Relaxed crystal structures

Cs4Fe2O5 (C2/c), relaxed in r2SCAN+U:
{"group": "C2/c", "cell": {"a": 7.454, "b": 18.169, "c": 7.689, "beta": 107.13}, "sites": [["Cs", "4e", 0, 0.0183, 0.25], ["Cs", "4e", 0, 0.4661, 0.25], ["Cs", "8f", 0.1542, 0.3214, 0.614], ["Fe", "8f", 0.1487, 0.1585, 0.9006], ["O", "4c", 0.25, 0.25, 0], ["O", "8f", 0.1204, 0.1526, 0.6422], ["O", "8f", 0.2224, 0.4186, 0.9682]]}
